Relaxed structures from a DFT study of S on Zr's site in free-standing monolayer 1T-ZrS2

They can include metastable forms and reference structures, such as a clean host or a free molecule. Learned potentials proposed many of the starting structures, and made any amorphous part.

A slab (S73Zr35), relaxed in rev-vdW-DF2:
108
Lattice="21.9866 0 0 -10.9933 19.041 0 0 0 19" pbc="T T F"
S 10.995 4.213 7.846
S 9.147 7.413 7.846
S 12.841 7.412 7.847
S -3.666 10.575 7.84
S 0 10.56 7.828
S 3.667 10.576 7.84
S -1.846 13.759 7.826
S 1.848 13.759 7.827
S 0.001 16.926 7.838
S 9.13 1.045 7.864
S 12.859 1.045 7.866
S 7.267 4.194 7.899
S 14.722 4.194 7.902
S -1.806 7.357 7.91
S 1.806 7.358 7.909
S 5.47 7.382 7.865
S 16.518 7.381 7.868
S 7.335 10.611 7.866
S 10.994 10.65 7.901
S 14.653 10.611 7.866
S -5.523 13.795 7.907
S 5.524 13.796 7.907
S -3.716 16.924 7.905
S 3.718 16.925 7.908
S 5.337 0.993 8.061
S 16.651 0.993 8.066
S 3.529 4.124 8.063
S 18.458 4.124 8.066
S 9.187 13.921 8.063
S 12.801 13.921 8.063
S 1.668 0.962 8.238
S 20.318 0.962 8.241
S 0 4.139 8.184
S -7.408 16.97 8.181
S 7.409 16.971 8.183
S 10.993 17.113 8.238
S -10.993 19.038 9.201
Zr 7.319 0.013 9.338
Zr 14.669 0.013 9.342
Zr 9.151 3.172 9.307
Zr 12.835 3.172 9.309
Zr 3.673 6.331 9.341
Zr 7.324 6.337 9.307
Zr 10.994 6.346 9.267
Zr 14.663 6.338 9.31
Zr 18.316 6.33 9.344
Zr -5.493 9.521 9.307
Zr -1.836 9.523 9.299
Zr 1.837 9.523 9.298
Zr 5.494 9.522 9.306
Zr 9.166 9.529 9.309
Zr 12.821 9.529 9.309
Zr -3.663 12.688 9.297
Zr 0.001 12.693 9.25
Zr 3.664 12.689 9.298
Zr 7.347 12.695 9.341
Zr 14.642 12.694 9.341
Zr -1.826 15.868 9.296
Zr 1.829 15.868 9.297
Zr 0 19.036 9.305
Zr 5.46 3.151 9.416
Zr 16.525 3.153 9.42
Zr 0.001 6.372 9.426
Zr 10.994 12.735 9.418
Zr -5.474 15.855 9.422
Zr 5.477 15.855 9.424
Zr -1.767 3.217 9.802
Zr 1.767 3.218 9.799
Zr -9.088 15.899 9.799
Zr 9.091 15.901 9.8
Zr -7.323 18.961 9.798
Zr 7.323 18.963 9.802
S 10.993 2.112 10.748
S 9.171 5.293 10.743
S 12.816 5.294 10.744
S 7.327 8.462 10.748
S 10.994 8.45 10.744
S 14.66 8.463 10.75
S -1.816 11.645 10.734
S 1.818 11.644 10.734
S 0 14.791 10.733
S 7.366 2.111 10.806
S 14.621 2.111 10.81
S 5.513 5.321 10.807
S 16.474 5.321 10.811
S -3.665 8.488 10.763
S 0.001 8.534 10.796
S 3.667 8.487 10.762
S -5.474 11.622 10.762
S 5.476 11.621 10.762
S 9.141 11.605 10.808
S 12.847 11.605 10.808
S -3.602 14.773 10.793
S 3.603 14.773 10.794
S -1.809 17.97 10.76
S 1.809 17.97 10.762
S 3.736 2.155 11.045
S 18.253 2.155 11.049
S -1.854 5.442 10.963
S 1.856 5.441 10.961
S -7.206 14.712 10.959
S 7.208 14.712 10.96
S 10.994 14.728 11.046
S -5.351 17.925 10.958
S 5.352 17.924 10.961
S 0.002 2.214 11.172
S -9.073 17.932 11.172
S 9.075 17.931 11.174

A slab (S73Zr35, charge -1, net moment 1 μB), relaxed in rev-vdW-DF2:
108
Lattice="21.9866 0 0 -10.9933 19.041 0 0 0 19" pbc="T T F"
S 12.861 1.036 7.839
S 5.499 1.053 7.833
S 9.175 1.051 7.802
S 3.662 4.236 7.833
S 7.339 4.237 7.785
S 11.02 4.223 7.782
S 14.709 4.185 7.826
S -1.81 7.378 7.785
S 1.832 7.392 7.806
S 5.498 7.421 7.801
S 9.167 7.432 7.782
S 12.841 7.413 7.767
S 16.507 7.386 7.76
S -3.661 10.58 7.753
S 0.009 10.575 7.777
S 3.667 10.594 7.818
S 7.328 10.62 7.838
S 10.979 10.645 7.826
S 14.65 10.602 7.76
S -5.509 13.785 7.786
S -1.831 13.762 7.778
S 1.848 13.761 7.833
S -3.676 16.932 7.807
S 0.015 16.92 7.819
S 1.982 1.145 7.853
S 18.398 4.121 7.901
S -0.032 4.176 7.915
S 5.497 13.793 7.919
S 12.768 13.873 7.902
S -7.393 16.925 7.916
S 3.701 16.905 7.919
S 20.137 0.881 8.048
S 16.61 0.954 8.032
S 9.131 13.907 8.032
S 10.831 16.997 8.049
S 7.365 16.946 8.192
S 10.77 18.911 8.926
Zr 5.493 3.171 9.243
Zr 9.164 3.173 9.231
Zr 7.33 6.35 9.23
Zr 14.675 6.339 9.218
Zr 18.334 6.31 9.205
Zr 11.001 6.351 9.209
Zr -5.491 9.523 9.207
Zr -1.838 9.507 9.216
Zr 12.827 9.539 9.218
Zr -3.679 12.696 9.217
Zr -0.014 12.686 9.229
Zr 14.632 12.721 9.205
Zr 7.297 0.016 9.269
Zr 10.975 0 9.275
Zr 14.646 0.011 9.338
Zr 16.533 3.143 9.331
Zr 12.84 3.175 9.262
Zr 0.024 6.331 9.278
Zr 3.662 6.312 9.268
Zr 1.83 9.508 9.251
Zr 5.487 9.505 9.274
Zr 9.17 9.532 9.262
Zr 3.649 12.673 9.314
Zr 7.332 12.677 9.338
Zr 10.988 12.746 9.332
Zr -5.499 15.896 9.279
Zr -1.844 15.872 9.252
Zr 1.806 15.865 9.315
Zr 3.614 0.016 9.381
Zr 1.821 3.123 9.381
Zr 5.443 15.837 9.447
Zr -1.73 3.163 9.549
Zr -9.119 15.959 9.549
Zr 9.056 15.88 9.803
Zr 7.289 18.944 9.802
S 7.357 2.135 10.706
S 10.993 2.13 10.705
S 5.528 5.304 10.706
S 9.183 5.302 10.675
S 12.835 5.31 10.681
S 16.496 5.326 10.707
S -3.673 8.462 10.657
S -0.016 8.483 10.699
S 3.66 8.475 10.712
S 7.341 8.455 10.704
S 11.016 8.461 10.681
S 14.667 8.468 10.659
S -5.502 11.629 10.657
S -1.851 11.625 10.67
S 1.79 11.618 10.718
S 12.86 11.623 10.707
S -3.655 14.786 10.699
S -0.036 14.782 10.719
S -1.824 17.973 10.713
S 14.631 2.137 10.768
S 0.055 2.175 10.846
S 3.739 2.159 10.799
S -1.836 5.379 10.779
S 1.855 5.355 10.759
S 5.468 11.6 10.758
S 9.166 11.602 10.768
S -7.254 14.762 10.78
S 3.577 14.759 10.819
S -9.083 18.001 10.845
S -5.429 17.97 10.76
S 1.787 17.976 10.759
S 18.302 2.19 10.932
S 11.048 14.754 10.933
S 7.19 14.681 10.968
S 5.317 17.927 10.967
S 8.948 17.86 11.247

A slab (S73Zr35, charge -2), relaxed in rev-vdW-DF2:
108
Lattice="21.9866 0 0 -10.9933 19.041 0 0 0 19" pbc="T T F"
S 1.951 1.132 7.629
S 5.532 1.063 7.605
S 9.176 1.057 7.623
S 11.017 4.24 7.627
S 7.34 4.259 7.606
S 12.837 7.418 7.627
S 16.508 7.369 7.627
S 9.162 7.451 7.634
S -3.649 10.553 7.607
S 14.656 10.571 7.6
S -1.811 13.744 7.621
S -5.485 13.755 7.596
S -3.651 16.924 7.611
S 12.84 1.051 7.684
S 14.699 4.192 7.694
S 3.656 4.261 7.651
S -1.812 7.361 7.663
S 1.819 7.391 7.684
S 5.486 7.442 7.669
S 0.016 10.561 7.654
S 3.666 10.602 7.705
S 7.318 10.653 7.72
S 10.978 10.656 7.675
S 1.858 13.751 7.705
S 12.784 13.826 7.689
S 10.897 16.849 7.66
S -7.356 16.887 7.656
S 0.022 16.913 7.657
S 18.385 4.097 7.784
S -0.081 4.167 7.767
S 5.5 13.815 7.807
S 3.7 16.9 7.786
S 16.577 0.975 7.92
S 9.132 13.933 7.88
S 20.03 0.813 7.982
S 7.322 17.016 8.057
S 10.483 18.518 8.87
Zr 5.472 3.163 9.035
Zr -3.669 12.683 9.047
Zr 14.644 12.706 9.015
Zr 3.583 0.013 9.061
Zr 7.292 0.012 9.081
Zr 10.974 0.001 9.107
Zr 1.801 3.054 9.136
Zr 9.15 3.177 9.051
Zr 12.825 3.175 9.119
Zr 3.652 6.306 9.135
Zr 14.668 6.337 9.088
Zr 18.338 6.28 9.08
Zr 7.317 6.359 9.073
Zr 10.99 6.362 9.064
Zr -5.485 9.508 9.065
Zr -1.83 9.485 9.091
Zr 1.838 9.498 9.138
Zr 12.818 9.548 9.078
Zr 9.159 9.561 9.106
Zr -0.002 12.679 9.1
Zr -5.475 15.897 9.071
Zr -1.831 15.867 9.085
Zr 14.646 0.005 9.184
Zr 16.509 3.133 9.217
Zr 0.024 6.292 9.165
Zr 5.502 9.534 9.152
Zr 3.668 12.686 9.205
Zr 7.367 12.767 9.239
Zr 10.978 12.785 9.163
Zr 1.823 15.872 9.171
Zr -9.075 15.931 9.305
Zr -1.731 3.094 9.434
Zr 5.486 15.848 9.365
Zr 9.201 16.135 9.541
Zr 7.286 18.955 9.785
S 7.339 2.132 10.515
S 10.965 2.131 10.544
S 5.53 5.278 10.539
S 9.17 5.298 10.515
S 12.815 5.315 10.541
S -3.676 8.452 10.525
S 11.008 8.472 10.534
S 14.661 8.476 10.519
S -5.497 11.629 10.492
S -1.856 11.622 10.527
S 12.867 11.646 10.539
S -3.66 14.784 10.517
S -5.455 17.97 10.531
S -1.843 17.973 10.536
S 3.731 2.112 10.56
S 14.594 2.141 10.638
S 1.86 5.3 10.599
S 16.48 5.336 10.585
S -0.016 8.466 10.576
S 3.667 8.464 10.585
S 7.352 8.458 10.565
S 1.791 11.617 10.597
S 5.483 11.616 10.642
S 9.198 11.628 10.628
S -7.235 14.754 10.568
S -0.047 14.786 10.57
S -9.046 17.955 10.602
S 1.748 17.979 10.609
S 0.072 2.141 10.688
S -1.84 5.351 10.651
S 3.566 14.767 10.699
S 11.069 14.827 10.724
S 7.276 14.762 10.788
S 18.274 2.227 10.852
S 5.22 17.934 10.853
S 8.586 17.729 11.404
